Relaxed structures from a DFT study of Co substituting for Si at the coincidence interface of B20 CoSi(001) with bcc Ta(110)

They can include metastable forms and reference structures, such as a clean host or a free molecule. Learned potentials proposed many of the starting structures, and made any amorphous part.

A periodic cell (Co73Si71Ta60, net moment 5.1 μB), relaxed in r2SCAN with the first 39 atoms held:
204
Lattice="8.7644 0 0 -4.3822 13.1466 0 -0.8282 -0.6811 22.8936" pbc="T T T"
Ta 6.814 1.23 19.333
Ta 3.39 11.872 19.344
Ta 4.036 1.223 19.433
Ta 3.067 3.836 19.439
Ta -1.591 9.248 19.395
Ta 0.177 3.867 19.543
Ta 2.211 6.533 19.49
Ta -0.606 6.578 19.518
Ta 4.35 9.303 19.473
Ta -2.513 11.923 19.539
Ta 1.364 9.167 19.638
Ta 0.454 11.748 19.551
Ta 1.081 1.313 19.651
Ta 6.048 3.891 19.733
Ta 5.11 6.6 19.804
Co 3.717 -0.098 21.542
Co -0.499 -0.012 21.451
Si -1.279 2.252 21.52
Si 2.817 10.682 21.502
Si -1.36 10.786 21.539
Si 2.891 2.192 21.569
Co 3.928 4.419 21.622
Co 3.657 8.494 21.63
Co -0.564 8.584 21.593
Co -0.596 4.449 21.699
Si 6.008 -0.083 21.807
Si -1.608 6.481 21.771
Si 2.978 6.429 21.852
Si -2.849 8.643 21.866
Si 1.578 -0.127 22.225
Co 5.139 2.089 22.169
Si 1.641 4.307 22.166
Co -3.723 10.828 22.197
Co 0.769 2.182 22.435
Si 5.997 4.259 22.443
Co 0.708 6.452 22.447
Si 1.542 8.58 22.363
Co 0.722 10.879 22.38
Co 5.092 6.525 22.614
Co 8.099 1.836 0.709
Co -0.691 10.572 0.749
Si -4.162 12.85 0.737
Co 3.748 1.872 0.77
Co 3.73 10.617 0.791
Si 0.219 12.841 0.82
Si 0.232 4.092 0.911
Si 4.655 4.056 0.858
Co 3.729 6.156 0.944
Si 0.208 8.455 0.901
Co -0.664 6.245 0.958
Si 4.594 8.471 0.975
Si 1.591 1.879 1.627
Si 5.986 1.873 1.556
Si -2.807 10.654 1.581
Si 1.572 10.653 1.638
Si 1.584 6.255 1.717
Co -1.935 12.788 1.65
Co 2.486 12.787 1.689
Co 2.495 4.004 1.757
Co 6.84 4.002 1.751
Si 5.97 6.252 1.787
Co -1.907 8.407 1.816
Co 2.444 8.403 1.769
Co 0.259 0.573 2.932
Co 4.663 0.574 2.946
Si -0.598 2.693 3.047
Co 0.256 9.348 3.01
Co 4.656 9.35 3.033
Si -0.618 11.483 2.996
Si 3.78 11.487 3.019
Si 3.798 2.693 3.055
Co 0.283 4.927 3.06
Co 4.65 4.913 3.057
Si -0.6 7.086 3.132
Si 3.766 7.078 3.115
Si 2.412 0.527 3.816
Si 6.799 0.533 3.832
Co 1.542 2.749 3.92
Co 5.923 2.749 3.929
Si 2.42 4.876 3.922
Si 6.8 4.869 3.922
Si -1.983 9.286 3.89
Si 2.394 9.28 3.877
Co -2.851 11.545 3.878
Co 1.527 11.534 3.877
Co 1.544 7.12 3.969
Co 5.907 7.119 3.975
Co -0.648 10.618 5.15
Co -0.651 1.847 5.208
Co 3.72 1.836 5.198
Co -0.655 6.192 5.243
Si 0.213 8.447 5.249
Co 3.713 10.613 5.155
Si -4.168 12.859 5.213
Si 0.224 12.867 5.195
Si 0.23 4.06 5.3
Si 4.604 4.058 5.309
Co 3.728 6.201 5.255
Si 4.583 8.453 5.254
Si -2.802 10.646 5.985
Si 1.58 10.657 6.026
Si 1.593 1.899 6.083
Si 5.979 1.895 6.073
Si 5.969 6.244 6.125
Si 1.593 6.254 6.118
Co -1.92 8.367 6.096
Co 2.453 8.407 6.126
Co -1.921 12.834 6.06
Co 2.453 12.804 6.077
Co 2.463 4.005 6.196
Co 6.843 4.02 6.184
Co 0.285 9.319 7.346
Co 4.642 9.351 7.331
Si -0.583 11.509 7.322
Co 0.276 0.589 7.369
Co 4.638 0.598 7.355
Si 3.727 11.451 7.414
Si -0.58 2.733 7.517
Co 0.283 4.948 7.452
Co 4.672 4.944 7.467
Si -0.619 7.05 7.536
Si 3.798 7.123 7.503
Si 3.748 2.683 7.572
Co -2.878 11.519 8.119
Si 6.773 0.495 8.233
Si -1.995 9.227 8.152
Si 2.401 9.328 8.248
Co 1.513 11.543 8.237
Si 2.442 0.496 8.266
Co 5.894 2.697 8.349
Co 1.538 7.121 8.329
Co 1.54 2.744 8.441
Si -1.933 4.888 8.359
Si 2.397 4.885 8.352
Co 5.922 7.136 8.384
Co -0.73 10.597 9.328
Co -0.63 1.768 9.593
Co 3.773 6.216 9.618
Co 3.743 10.544 9.637
Si -4.162 12.759 9.552
Si 0.246 8.535 9.665
Co 3.735 1.675 9.83
Si 4.61 4.002 9.795
Co -0.589 6.159 9.85
Si -2.792 10.52 10.109
Si 0.22 12.572 10.163
Si 0.27 3.975 10.278
Si 4.661 8.436 10.257
Co -2.057 12.56 10.329
Si 6.063 1.679 10.438
Co -1.835 8.495 10.448
Co 2.424 8.463 10.373
Co 1.36 10.495 10.409
Co 2.545 12.632 10.379
Si 1.477 1.604 10.498
Co 6.736 3.927 10.471
Si 5.932 6.221 10.485
Si 1.729 6.315 10.509
Co 2.546 4.003 10.561
Ta -0.615 10.542 12.181
Ta 0.054 -0.07 12.297
Ta 0.357 7.89 12.338
Ta -0.824 2.545 12.446
Ta 4.162 5.254 12.368
Ta 5.843 0.043 12.527
Ta 3.008 0.117 12.485
Ta 4.952 2.737 12.491
Ta -3.484 10.397 12.485
Ta 2.478 10.509 12.477
Ta -1.628 5.185 12.58
Ta -2.613 7.778 12.641
Ta 3.268 7.79 12.551
Ta 2.091 2.706 12.674
Ta 1.143 5.22 12.678
Ta 0.453 11.764 14.745
Ta 1.05 1.272 14.81
Ta 4.008 1.301 14.833
Ta 6.904 1.317 14.823
Ta -1.529 9.22 14.801
Ta 1.362 9.159 14.776
Ta 4.279 9.184 14.847
Ta -2.446 11.812 14.763
Ta 3.403 11.835 14.761
Ta 0.16 3.916 14.916
Ta 6.027 3.931 14.897
Ta 3.146 3.968 14.916
Ta 5.139 6.533 14.908
Ta -0.679 6.583 14.871
Ta 2.216 6.568 14.924
Ta 0.064 -0.006 17.11
Ta 2.953 -0.05 17.119
Ta 5.843 -0.038 17.078
Ta -3.442 10.507 17.13
Ta -0.528 10.516 17.1
Ta 2.364 10.477 17.129
Ta -0.856 2.596 17.154
Ta 2.062 2.576 17.179
Ta 5.008 2.641 17.212
Ta 1.196 5.255 17.201
Ta -2.6 7.846 17.202
Ta 0.334 7.907 17.199
Ta 3.257 7.885 17.206
Ta -1.715 5.223 17.267
Ta 4.16 5.285 17.272

A periodic cell (Co73Si71Ta60, net moment 12.1 μB), relaxed in r2SCAN with the first 39 atoms held:
204
Lattice="8.7644 0 0 -4.3822 13.1466 0 -0.8282 -0.6811 22.8936" pbc="T T T"
Ta 6.814 1.23 19.333
Ta 3.39 11.872 19.344
Ta 4.036 1.223 19.433
Ta 3.067 3.836 19.439
Ta -1.591 9.248 19.395
Ta 0.177 3.867 19.543
Ta 2.211 6.533 19.49
Ta -0.606 6.578 19.518
Ta 4.35 9.303 19.473
Ta -2.513 11.923 19.539
Ta 1.364 9.167 19.638
Ta 0.454 11.748 19.551
Ta 1.081 1.313 19.651
Ta 6.048 3.891 19.733
Ta 5.11 6.6 19.804
Co 3.717 -0.098 21.542
Co -0.499 -0.012 21.451
Si -1.279 2.252 21.52
Si 2.817 10.682 21.502
Si -1.36 10.786 21.539
Si 2.891 2.192 21.569
Co 3.928 4.419 21.622
Co 3.657 8.494 21.63
Co -0.564 8.584 21.593
Co -0.596 4.449 21.699
Si 6.008 -0.083 21.807
Si -1.608 6.481 21.771
Si 2.978 6.429 21.852
Si -2.849 8.643 21.866
Si 1.578 -0.127 22.225
Co 5.139 2.089 22.169
Si 1.641 4.307 22.166
Co -3.723 10.828 22.197
Co 0.769 2.182 22.435
Si 5.997 4.259 22.443
Co 0.708 6.452 22.447
Si 1.542 8.58 22.363
Co 0.722 10.879 22.38
Co 5.092 6.525 22.614
Co 8.101 1.84 0.71
Co -0.688 10.576 0.749
Si -4.158 12.855 0.736
Co 3.749 1.874 0.771
Co 3.729 10.622 0.789
Si 0.219 12.846 0.82
Si 0.233 4.096 0.911
Si 4.655 4.059 0.858
Co 3.731 6.159 0.944
Si 0.207 8.458 0.9
Co -0.665 6.247 0.957
Si 4.597 8.475 0.973
Si 1.594 1.885 1.628
Si 5.987 1.879 1.555
Si -2.802 10.66 1.577
Si 1.573 10.659 1.638
Si 1.583 6.259 1.716
Co -1.934 12.796 1.654
Co 2.49 12.793 1.687
Co 2.496 4.009 1.757
Co 6.84 4.007 1.752
Si 5.971 6.259 1.788
Co -1.906 8.414 1.814
Co 2.445 8.407 1.766
Co 0.26 0.582 2.933
Co 4.668 0.584 2.948
Si -0.597 2.702 3.049
Co 0.259 9.356 3.009
Co 4.658 9.363 3.027
Si -0.613 11.493 2.995
Si 3.784 11.496 3.016
Si 3.8 2.702 3.059
Co 0.28 4.934 3.059
Co 4.651 4.92 3.058
Si -0.6 7.093 3.129
Si 3.768 7.087 3.111
Si 2.418 0.539 3.818
Si 6.803 0.547 3.833
Co 1.54 2.758 3.92
Co 5.929 2.763 3.935
Si 2.419 4.884 3.918
Si 6.799 4.88 3.921
Si -1.979 9.299 3.887
Si 2.397 9.292 3.869
Co -2.847 11.556 3.875
Co 1.532 11.551 3.875
Co 1.541 7.128 3.963
Co 5.913 7.129 3.974
Co -0.651 1.865 5.215
Co 3.727 1.852 5.202
Co -0.661 6.196 5.245
Co 3.73 6.214 5.249
Si 0.211 8.458 5.242
Si 4.593 8.467 5.244
Co -0.643 10.634 5.151
Co 3.721 10.623 5.152
Si -4.162 12.874 5.208
Si 0.23 12.884 5.205
Si 0.226 4.073 5.305
Si 4.604 4.07 5.31
Si -2.791 10.665 5.986
Si 1.588 10.673 6.01
Si 1.597 1.913 6.08
Si 5.976 1.913 6.078
Si 1.59 6.259 6.106
Si 5.972 6.27 6.127
Co -1.916 8.391 6.103
Co 2.452 8.408 6.112
Co -1.918 12.843 6.064
Co 2.463 12.82 6.072
Co 2.458 4.024 6.19
Co 6.844 4.047 6.225
Co 0.307 9.337 7.335
Co 4.662 9.362 7.323
Si -0.579 11.519 7.331
Co 0.287 0.596 7.368
Co 4.645 0.618 7.387
Si 3.757 11.465 7.404
Si -0.576 2.754 7.525
Co 0.272 4.985 7.462
Co 4.685 4.967 7.464
Si -0.638 7.067 7.541
Si 3.806 7.137 7.471
Si 3.752 2.721 7.563
Co -2.843 11.518 8.132
Si 6.793 0.51 8.218
Si -1.969 9.265 8.174
Si 2.451 9.31 8.211
Co 1.529 11.551 8.211
Si 2.441 0.526 8.251
Co 5.893 2.746 8.348
Co 1.518 7.152 8.313
Co 1.537 2.756 8.432
Si 2.383 4.884 8.355
Si -1.978 4.961 8.444
Co 5.918 7.189 8.367
Co -0.63 10.615 9.376
Co -0.626 1.758 9.578
Co 3.703 6.248 9.55
Co 3.77 10.541 9.615
Si -4.145 12.752 9.558
Si 0.25 8.485 9.677
Co 3.756 1.762 9.768
Si 4.673 4.151 9.842
Co -0.575 6.168 9.878
Si 0.232 12.769 9.884
Si -2.751 10.557 10.147
Si 4.695 8.371 10.22
Si 0.303 3.963 10.251
Si 1.438 10.603 10.272
Co -1.999 12.599 10.302
Si 6.062 1.687 10.434
Co 2.392 8.527 10.362
Co 2.526 12.647 10.369
Si 1.493 1.614 10.483
Co 6.803 3.869 10.49
Si 1.73 6.348 10.519
Co -1.791 8.552 10.468
Co 2.574 3.994 10.568
Co 5.85 6.244 10.659
Ta -0.595 10.492 12.206
Ta 0.063 -0.121 12.286
Ta -0.808 2.503 12.434
Ta 4.147 5.218 12.428
Ta 0.349 7.832 12.376
Ta 5.851 0.019 12.511
Ta 3.017 0.083 12.481
Ta 4.965 2.708 12.5
Ta 3.29 7.761 12.525
Ta -3.492 10.344 12.505
Ta 2.476 10.437 12.506
Ta -1.638 5.153 12.585
Ta -2.593 7.757 12.64
Ta 2.104 2.676 12.675
Ta 1.147 5.193 12.666
Ta 0.461 11.746 14.75
Ta 1.047 1.249 14.799
Ta 4.01 1.279 14.825
Ta 6.902 1.29 14.815
Ta 1.372 9.139 14.791
Ta -1.518 9.199 14.798
Ta -2.442 11.792 14.77
Ta 3.408 11.806 14.766
Ta 0.155 3.895 14.904
Ta 3.139 3.943 14.924
Ta 6.022 3.912 14.905
Ta 2.221 6.545 14.924
Ta 5.145 6.51 14.914
Ta -0.677 6.559 14.879
Ta 4.286 9.16 14.854
Ta 2.955 -0.06 17.118
Ta 0.065 -0.014 17.107
Ta 5.846 -0.049 17.076
Ta -0.856 2.586 17.149
Ta -3.44 10.501 17.133
Ta -0.525 10.51 17.104
Ta 2.368 10.47 17.136
Ta 2.058 2.565 17.179
Ta 5.006 2.627 17.21
Ta 1.193 5.244 17.202
Ta -2.599 7.835 17.207
Ta 0.337 7.897 17.198
Ta 3.259 7.872 17.211
Ta -1.716 5.211 17.271
Ta 4.157 5.273 17.278

A slab (Co73Si71Ta60, net moment 3.5 μB), relaxed in r2SCAN with the first 39 atoms held:
204
Lattice="8.7644 0 0 -4.3822 13.1466 0 0 0 33.8" pbc="T T F"
Ta 6.814 1.23 13.277
Ta -1.591 9.248 13.339
Ta 3.39 11.872 13.288
Ta 4.036 1.223 13.378
Ta 3.067 3.836 13.383
Ta 2.211 6.533 13.435
Ta 4.35 9.303 13.417
Ta 0.177 3.867 13.487
Ta -0.606 6.578 13.462
Ta 0.454 11.748 13.495
Ta -2.513 11.923 13.483
Ta 1.081 1.313 13.595
Ta 1.364 9.167 13.582
Ta 6.048 3.891 13.677
Ta 5.11 6.6 13.748
Si 2.817 10.682 15.446
Co 3.883 13.135 15.395
Si 2.891 2.192 15.513
Si 7.485 2.252 15.464
Co -0.564 8.584 15.537
Si -1.36 10.786 15.483
Co -0.665 13.049 15.486
Co -0.596 4.449 15.643
Co 3.928 4.419 15.566
Co 3.657 8.494 15.574
Si -1.608 6.481 15.715
Si 2.978 6.429 15.796
Si -2.849 8.643 15.81
Si 1.626 13.064 15.751
Co 5.139 2.089 16.113
Si 1.641 4.307 16.11
Co 5.041 10.828 16.141
Si -2.804 13.02 16.169
Si 1.542 8.58 16.307
Co 0.722 10.879 16.324
Co 0.769 2.182 16.38
Si 5.997 4.259 16.387
Co 0.708 6.452 16.391
Co 5.092 6.525 16.558
Ta -0.846 2.618 6.53
Ta 2.088 2.629 6.533
Ta 5 2.623 6.531
Ta 1.207 5.245 6.547
Ta 0.322 7.849 6.54
Ta -2.589 7.856 6.545
Ta 3.244 7.857 6.549
Ta -3.473 10.48 6.513
Ta -0.552 10.478 6.516
Ta 2.38 10.5 6.518
Ta -4.352 13.118 6.504
Ta -1.419 13.131 6.51
Ta 1.497 13.141 6.5
Ta -1.716 5.246 6.554
Ta 4.13 5.241 6.557
Ta 1.063 1.302 8.743
Ta 6.898 1.306 8.749
Ta -2.45 11.814 8.743
Ta 0.468 11.802 8.738
Ta 3.978 1.3 8.765
Ta 0.182 3.928 8.794
Ta 3.11 3.935 8.812
Ta 6.023 3.94 8.811
Ta -0.698 6.549 8.825
Ta 5.152 6.55 8.82
Ta 2.227 6.555 8.811
Ta -1.571 9.176 8.78
Ta 1.354 9.173 8.77
Ta 4.276 9.165 8.78
Ta 3.396 11.804 8.752
Ta 1.461 13.112 11.041
Ta 0.066 0.011 11.067
Ta -0.854 2.618 11.086
Ta 2.064 2.586 11.112
Ta 5.007 2.639 11.148
Ta 1.203 5.245 11.127
Ta 3.254 7.87 11.148
Ta -3.452 10.501 11.089
Ta -0.535 10.509 11.072
Ta 2.36 10.469 11.108
Ta -1.434 13.108 11.076
Ta -1.719 5.216 11.205
Ta 4.151 5.276 11.195
Ta 6.152 7.824 11.152
Ta 0.334 7.883 11.151
Co 7.271 1.153 17.547
Co 2.925 1.188 17.606
Co -1.519 9.893 17.591
Co 2.903 9.936 17.632
Si 3.776 12.168 17.577
Si -0.595 3.414 17.744
Si 3.826 3.377 17.693
Si -0.619 7.779 17.745
Si -0.611 12.158 17.66
Co 2.901 5.48 17.78
Co -1.491 5.571 17.795
Si 3.768 7.794 17.815
Si 5.158 1.189 18.395
Si 5.132 9.978 18.429
Si 0.764 1.192 18.459
Si 0.743 9.973 18.483
Co -2.762 12.103 18.495
Co 1.662 12.098 18.533
Co 1.665 3.325 18.592
Co 6.014 3.325 18.582
Si 0.758 5.584 18.554
Si 5.145 5.582 18.623
Co 1.617 7.734 18.613
Co 6.027 7.737 18.664
Co -0.545 13.029 19.792
Co 3.817 13.031 19.774
Si 2.971 2.008 19.883
Si 7.338 2.008 19.869
Co 3.829 4.237 19.879
Co -0.545 4.253 19.886
Si 2.944 6.411 19.948
Co -0.569 8.679 19.863
Co 3.836 8.678 19.881
Si -1.446 10.803 19.856
Si 2.957 10.803 19.879
Si -1.42 6.422 19.969
Co 0.709 2.058 20.74
Co 5.102 2.064 20.75
Si 1.593 4.203 20.735
Si 5.979 4.2 20.742
Si 1.574 8.611 20.732
Co 0.704 10.85 20.741
Co 5.093 10.858 20.75
Si -2.795 12.98 20.665
Si 1.585 12.987 20.675
Co 0.716 6.461 20.805
Co 5.086 6.468 20.813
Si -2.806 8.62 20.752
Co 2.901 1.143 22.022
Co 7.284 1.148 22.025
Co -1.489 9.943 22.035
Co 2.901 9.93 22.037
Si -0.601 3.384 22.102
Si 3.782 3.383 22.101
Co -1.484 5.538 22.078
Co 2.907 5.53 22.067
Si -0.611 7.791 22.111
Si 3.773 7.787 22.128
Si -0.61 12.167 22.068
Si 3.772 12.168 22.071
Si 0.763 1.2 22.887
Si 5.147 1.201 22.89
Si 0.773 5.584 22.928
Si 5.152 5.59 22.941
Si 0.765 9.988 22.901
Si 5.139 9.981 22.912
Co -2.755 12.121 22.941
Co 1.632 12.119 22.941
Co 1.635 3.337 22.96
Co 6.017 3.344 22.968
Co 6.022 7.735 22.994
Co 1.637 7.752 22.977
Co -0.552 4.268 24.24
Co 3.839 4.268 24.245
Co -0.566 8.701 24.214
Co -0.555 13.046 24.221
Co 3.828 13.044 24.219
Si 2.941 2.029 24.297
Si 7.324 2.028 24.301
Si 2.946 6.411 24.316
Co 3.836 8.666 24.263
Si -1.453 10.823 24.302
Si 2.935 10.801 24.303
Si -1.421 6.445 24.384
Co 0.691 2.06 25.119
Co 5.072 2.052 25.121
Si 1.585 4.206 25.118
Si 5.957 4.201 25.126
Co 0.745 6.4 25.11
Co 0.683 10.845 25.125
Co 5.068 10.834 25.131
Si -2.816 12.983 25.112
Si 1.572 12.98 25.107
Co 5.07 6.446 25.163
Si -2.779 8.597 25.156
Si 1.524 8.587 25.157
Co 2.926 1.135 26.398
Co 7.313 1.123 26.396
Co -1.487 5.464 26.43
Co 2.935 5.503 26.425
Co 2.921 9.904 26.403
Co -1.468 9.954 26.434
Co -0.575 7.778 26.568
Si -0.58 3.343 26.684
Si 3.799 3.354 26.67
Si 3.795 7.759 26.67
Si 3.803 12.136 26.672
Si -0.574 12.159 26.687
Co 1.605 3.313 27.246
Co 5.987 3.277 27.248
Co -2.778 12.101 27.248
Co 1.611 12.069 27.235
Si 0.782 1.144 27.288
Si 5.17 1.122 27.284
Si 0.753 5.524 27.266
Si 5.143 5.465 27.317
Co 1.652 7.676 27.283
Co 5.968 7.676 27.28
Si 0.773 9.893 27.297
Si 5.146 9.936 27.317

A slab (Co73Si71Ta60, net moment 3.4 μB), relaxed in r2SCAN with the first 39 atoms held:
204
Lattice="8.7644 0 0 -4.3822 13.1466 0 0 0 33.8" pbc="T T F"
Ta 6.814 1.23 13.277
Ta -1.591 9.248 13.339
Ta 3.39 11.872 13.288
Ta 4.036 1.223 13.378
Ta 3.067 3.836 13.383
Ta 2.211 6.533 13.435
Ta 4.35 9.303 13.417
Ta 0.177 3.867 13.487
Ta -0.606 6.578 13.462
Ta 0.454 11.748 13.495
Ta -2.513 11.923 13.483
Ta 1.081 1.313 13.595
Ta 1.364 9.167 13.582
Ta 6.048 3.891 13.677
Ta 5.11 6.6 13.748
Si 2.817 10.682 15.446
Co 3.883 13.135 15.395
Si 2.891 2.192 15.513
Si 7.485 2.252 15.464
Co -0.564 8.584 15.537
Si -1.36 10.786 15.483
Co -0.665 13.049 15.486
Co -0.596 4.449 15.643
Co 3.928 4.419 15.566
Co 3.657 8.494 15.574
Si -1.608 6.481 15.715
Si 2.978 6.429 15.796
Si -2.849 8.643 15.81
Si 1.626 13.064 15.751
Co 5.139 2.089 16.113
Si 1.641 4.307 16.11
Co 5.041 10.828 16.141
Si -2.804 13.02 16.169
Si 1.542 8.58 16.307
Co 0.722 10.879 16.324
Co 0.769 2.182 16.38
Si 5.997 4.259 16.387
Co 0.708 6.452 16.391
Co 5.092 6.525 16.558
Ta -0.846 2.618 6.53
Ta 2.089 2.629 6.533
Ta 5 2.623 6.531
Ta 1.207 5.245 6.548
Ta 0.322 7.849 6.54
Ta -2.589 7.856 6.545
Ta 3.244 7.857 6.549
Ta -3.473 10.48 6.513
Ta -0.552 10.477 6.516
Ta 2.38 10.5 6.518
Ta -4.352 13.118 6.504
Ta -1.419 13.131 6.51
Ta 1.497 13.141 6.5
Ta -1.716 5.246 6.554
Ta 4.13 5.24 6.558
Ta 1.063 1.302 8.744
Ta 6.898 1.306 8.749
Ta -2.45 11.814 8.743
Ta 0.468 11.802 8.738
Ta 3.978 1.3 8.765
Ta 0.182 3.928 8.794
Ta 3.11 3.935 8.812
Ta 6.023 3.94 8.811
Ta -0.698 6.549 8.825
Ta 5.152 6.55 8.82
Ta 2.227 6.555 8.811
Ta -1.571 9.176 8.78
Ta 1.354 9.173 8.77
Ta 4.276 9.165 8.78
Ta 3.396 11.804 8.751
Ta 1.461 13.112 11.041
Ta 0.066 0.011 11.067
Ta -0.854 2.618 11.086
Ta 2.064 2.586 11.112
Ta 5.007 2.639 11.148
Ta 1.203 5.245 11.127
Ta 3.254 7.87 11.148
Ta -3.452 10.501 11.089
Ta -0.535 10.509 11.072
Ta 2.36 10.469 11.108
Ta -1.434 13.107 11.076
Ta -1.719 5.216 11.205
Ta 4.151 5.276 11.195
Ta 6.152 7.824 11.152
Ta 0.334 7.882 11.151
Co 7.272 1.152 17.548
Co 2.925 1.186 17.607
Co -1.52 9.894 17.591
Co 2.903 9.938 17.633
Si 3.777 12.169 17.578
Si -0.595 3.413 17.743
Si 3.826 3.375 17.693
Si -0.619 7.78 17.744
Si -0.611 12.158 17.662
Co 2.901 5.479 17.78
Co -1.49 5.571 17.794
Si 3.768 7.795 17.814
Si 5.158 1.189 18.398
Si 5.132 9.981 18.428
Si 0.764 1.192 18.461
Si 0.743 9.974 18.483
Co -2.762 12.104 18.497
Co 1.662 12.099 18.536
Co 1.665 3.323 18.593
Co 6.014 3.323 18.582
Si 0.757 5.583 18.552
Si 5.144 5.581 18.622
Co 1.617 7.734 18.611
Co 6.027 7.738 18.662
Co -0.545 13.028 19.795
Co 3.818 13.033 19.779
Si 2.97 2.005 19.886
Si 7.339 2.008 19.872
Co 3.828 4.236 19.879
Co -0.544 4.25 19.884
Si 2.944 6.411 19.944
Co -0.569 8.68 19.86
Co 3.836 8.682 19.879
Si -1.446 10.803 19.859
Si 2.96 10.808 19.881
Si -1.419 6.422 19.963
Co 0.714 2.057 20.747
Si 1.594 4.203 20.732
Si 5.978 4.196 20.739
Si -2.805 8.626 20.749
Si 1.575 8.614 20.729
Co 0.702 10.853 20.741
Si -2.794 12.98 20.672
Si 1.586 12.987 20.681
Co 5.098 2.06 20.752
Co 0.717 6.463 20.799
Co 5.082 6.468 20.806
Co 5.095 10.864 20.752
Co 2.898 1.138 22.034
Co 7.288 1.15 22.027
Co -1.48 9.943 22.043
Co 2.9 9.937 22.034
Si -0.599 3.382 22.103
Si 3.783 3.38 22.103
Co -1.481 5.534 22.064
Co 2.902 5.53 22.067
Si -0.607 7.794 22.107
Si 3.772 7.793 22.115
Si -0.611 12.164 22.076
Si 3.778 12.172 22.084
Si 0.766 1.204 22.904
Si 5.15 1.199 22.896
Si 0.764 5.59 22.921
Si 5.153 5.588 22.927
Si 0.762 9.984 22.9
Si 5.144 9.991 22.905
Co 1.634 12.115 22.944
Co 1.643 3.349 22.967
Co 6.016 3.344 22.966
Co 1.632 7.743 22.973
Co 6.02 7.742 22.975
Co -2.745 12.13 22.971
Co -0.55 4.277 24.243
Co 3.839 4.279 24.239
Co -0.544 8.67 24.238
Co 3.84 8.671 24.242
Co -0.555 13.042 24.22
Co 3.837 13.047 24.238
Si 2.943 2.022 24.311
Si 7.321 2.027 24.301
Si -1.435 6.418 24.32
Si 2.952 6.427 24.315
Si -1.441 10.812 24.313
Si 2.947 10.813 24.307
Co 0.696 2.084 25.122
Co 5.075 2.062 25.118
Si 1.584 4.235 25.106
Si 5.972 4.206 25.13
Co 5.088 6.438 25.138
Co 0.7 6.453 25.132
Si -2.799 8.596 25.125
Si 1.583 8.609 25.124
Co 0.695 10.825 25.128
Co 5.081 10.827 25.127
Si 1.568 12.969 25.109
Si -2.844 13.006 25.202
Co 2.955 1.145 26.409
Co 7.259 1.12 26.4
Co -1.427 5.504 26.428
Co 2.95 5.518 26.411
Co -1.435 9.884 26.405
Co 2.95 9.903 26.408
Si -0.568 3.349 26.666
Si 3.825 3.367 26.658
Si -0.56 7.748 26.687
Si 3.821 7.75 26.672
Si -0.575 12.133 26.674
Si 3.821 12.147 26.689
Co 1.64 3.299 27.207
Co 6 3.289 27.25
Co 1.631 7.699 27.243
Co 6.009 7.676 27.247
Co 1.609 12.068 27.244
Co 0.685 1.109 27.322
Si 5.133 1.119 27.289
Si 0.814 5.529 27.289
Si 5.187 5.505 27.302
Si 0.802 9.896 27.292
Si 5.182 9.868 27.283
Co -2.739 12.006 27.275
